Relaxed surfaces of Co6GeW (Fm-3m)

Miller indices refer to the conventional cell with roughly a = 7.1 Å. A slab's termination, or an adsorbate's site, needn't be the most stable one. Unless it was free, the lattice is the bulk crystal's, which may come from another functional.

A (111) slab (24 Co, 4 Ge and 4 W atoms, net moment 1.2 μB), relaxed in r2SCAN with the first 16 atoms held:
32
Lattice="5.0378 0 0 -2.5189 4.3628 0 0 0 29.3162" pbc="T T F"
W 2.519 1.454 11.508
Co 0 1.445 11.565
Co -1.267 3.64 11.565
Co 1.267 3.64 11.565
Co 2.519 0.009 13.581
Co 1.267 2.177 13.581
Co 3.771 2.177 13.581
Ge 0 0 13.67
W 0 2.909 15.646
Co 1.267 0.732 15.704
Co 3.771 0.732 15.704
Co 2.519 2.9 15.704
Co 0 1.463 17.719
Co -1.252 3.631 17.719
Co 1.252 3.631 17.719
Ge 2.519 1.454 17.808
W 0 0 7.409
Co 2.519 0.018 7.45
Co 1.275 2.172 7.45
Co 3.762 2.172 7.45
Co 1.243 0.718 9.43
Co 3.795 0.718 9.43
Co 2.519 2.927 9.43
Ge 0 2.909 9.586
W 0 0 19.815
Co -1.248 2.188 19.816
Co 1.248 2.188 19.816
Co 0 4.349 19.816
Co 1.295 0.748 21.82
Co 3.743 0.748 21.82
Co 2.519 2.868 21.82
Ge 0 2.909 21.981

A (111) slab (24 Co, 4 Ge and 4 W atoms, net moment 1.1 μB), relaxed in r2SCAN with the first 16 atoms held:
32
Lattice="5.0378 0 0 -2.5189 4.3628 0 0 0 29.2772" pbc="T T F"
Co 1.252 0.723 11.508
Co 3.786 0.723 11.508
Co 2.519 2.917 11.508
Ge 0 2.909 11.597
Co 0 1.445 13.631
W 2.519 1.454 13.574
Co -1.267 3.64 13.631
Co 1.267 3.64 13.631
Co 2.519 0.009 15.646
Co 1.267 2.177 15.646
Co 3.771 2.177 15.646
Ge 0 0 15.735
W 0 2.909 17.712
Co 1.267 0.732 17.769
Co 3.771 0.732 17.769
Co 2.519 2.9 17.769
Co 0 1.485 7.367
Ge 2.519 1.454 7.353
Co -1.233 3.62 7.367
Co 1.233 3.62 7.367
W 0 0 9.38
Co 2.519 0.001 9.518
Co 1.26 2.181 9.518
Co 3.777 2.181 9.518
Co 0 1.453 19.806
Ge 2.519 1.454 19.807
Co -1.261 3.637 19.806
Co 1.261 3.637 19.806
W 0 0 21.896
Co 2.519 0.013 21.882
Co 1.271 2.175 21.882
Co 3.767 2.175 21.882

A (331) slab (48 Co, 8 Ge and 8 W atoms, net moment 1.7 μB), relaxed in r2SCAN with the first 24 atoms held:
64
Lattice="5.0378 0 0 2.5189 11.0168 0 0 0 28.6408" pbc="T T F"
Co 1.252 3.838 12.286
Co 3.786 3.838 12.286
Co 2.519 9.338 12.296
W 5.038 9.3 12.252
Co 1.267 0.318 13.077
Co 3.771 0.318 13.077
Co 2.519 5.835 13.067
Ge 5.038 5.896 13.132
Co 2.519 2.389 13.935
W 5.038 2.352 13.891
Co 3.771 7.907 13.925
Co 6.305 7.907 13.925
Co 1.252 4.386 14.716
Co 3.786 4.386 14.716
Co 5.038 9.903 14.706
Ge 2.519 9.965 14.771
W 2.519 6.421 15.529
Co 1.267 0.958 15.564
Co 3.771 0.958 15.564
Co 5.038 6.458 15.574
Co 5.038 2.955 16.345
Ge 2.519 3.016 16.41
Co 3.771 8.455 16.354
Co 6.305 8.455 16.354
Co 1.293 2.669 7.551
Co 3.745 2.669 7.551
Ge 5.038 4.819 8.147
Co 2.519 4.626 8.213
Co 2.519 1.203 9.016
W 5.038 1.182 9.034
Co 3.782 6.762 9.043
Co 6.294 6.762 9.043
Co 1.239 3.187 9.844
Co 3.798 3.187 9.844
Co 5.038 8.673 9.836
Ge 2.519 8.834 9.792
W 2.519 5.269 10.567
Co 3.779 10.765 10.592
Co 6.296 10.765 10.592
Co 5.038 5.285 10.657
Co 5.038 1.732 11.431
Ge 2.519 1.781 11.517
Co 3.757 7.263 11.452
Co 6.318 7.263 11.452
Co 1.245 4.979 17.236
Co 3.792 4.979 17.236
Co 2.519 10.511 17.176
W 5.038 10.515 17.162
Ge 5.038 7.07 17.934
Co 1.271 1.544 18.025
Co 3.767 1.544 18.025
Co 2.519 6.98 18.007
W 5.038 3.47 18.799
Co 3.746 9.028 18.801
Co 6.329 9.028 18.801
Co 2.519 3.553 18.912
Co 2.519 0.006 19.583
Ge 5.038 0.2 19.579
Co 3.79 5.516 19.604
Co 6.285 5.516 19.604
W 2.519 7.541 20.413
Co 5.038 7.6 20.376
Co 3.812 9.537 21.097
Co 6.263 9.537 21.097

A (110) slab (60 Co, 10 Ge and 10 W atoms), relaxed in r2SCAN:
80
Lattice="8.7725 0 0 -2.893 8.2321 0 0 0 27.35" pbc="T T F"
Co -0.695 2.08 7.536
Co 0.72 4.051 7.535
Co 2.245 6.196 7.536
Co 3.66 8.167 7.535
Co 1.43 1.994 8.641
Ge 5.803 2.112 8.621
W 2.871 4.065 8.622
Co 4.369 6.11 8.641
Ge -0.03 6.228 8.621
W 5.811 8.181 8.622
Co -1.41 4.091 8.678
Co 1.53 8.207 8.678
Co 3.686 2.05 9.821
Co 5.087 4.109 9.814
Co -2.147 6.166 9.821
Co -0.745 8.225 9.814
Co -0.694 2.013 9.94
Co 2.246 6.129 9.94
Co 0.735 4.07 9.954
Co 3.675 8.186 9.954
Co 0.04 0.007 11.129
W 4.317 0.003 11.136
Co 2.98 4.123 11.129
W 7.257 4.119 11.136
Ge 1.576 2.042 11.154
Co 5.818 2.048 11.163
Co -0.015 6.164 11.163
Ge 4.516 6.158 11.154
Co 2.175 0.044 12.408
Co 6.56 0.013 12.42
Co -0.684 2.09 12.42
Co 3.701 2.094 12.405
Co 0.727 4.129 12.42
Co 5.114 4.16 12.408
Co -2.131 6.21 12.405
Co 2.256 6.206 12.42
W 0.014 0.016 13.675
Co 4.416 0.072 13.675
Co 1.473 2.097 13.675
Ge 5.898 2.175 13.675
W 2.954 4.132 13.675
Co -1.417 4.189 13.675
Co 4.413 6.213 13.675
Ge 0.065 6.291 13.675
Co 2.175 0.044 14.942
Co 6.56 0.013 14.93
Co -0.684 2.09 14.93
Co 3.701 2.094 14.945
Co 0.727 4.129 14.93
Co 5.114 4.16 14.942
Co -2.131 6.21 14.945
Co 2.256 6.206 14.93
Co 0.04 0.007 16.221
W 4.317 0.003 16.214
Ge 1.576 2.042 16.196
Co 5.818 2.048 16.187
Co 2.98 4.123 16.221
W 7.257 4.119 16.214
Co -0.015 6.164 16.187
Ge 4.516 6.158 16.196
Co -0.694 2.013 17.41
Co 0.735 4.07 17.396
Co 2.246 6.129 17.41
Co 3.675 8.186 17.396
Co 3.686 2.05 17.529
Co 5.087 4.109 17.536
Co -2.147 6.166 17.529
Co -0.745 8.225 17.536
Co 1.43 1.994 18.709
Ge 5.803 2.112 18.729
Co -1.41 4.091 18.672
W 2.871 4.065 18.728
Co 4.369 6.11 18.709
Ge -0.03 6.228 18.729
Co 1.53 8.207 18.672
W 5.811 8.181 18.728
Co -0.695 2.08 19.814
Co 0.72 4.051 19.815
Co 2.245 6.196 19.814
Co 3.66 8.167 19.815
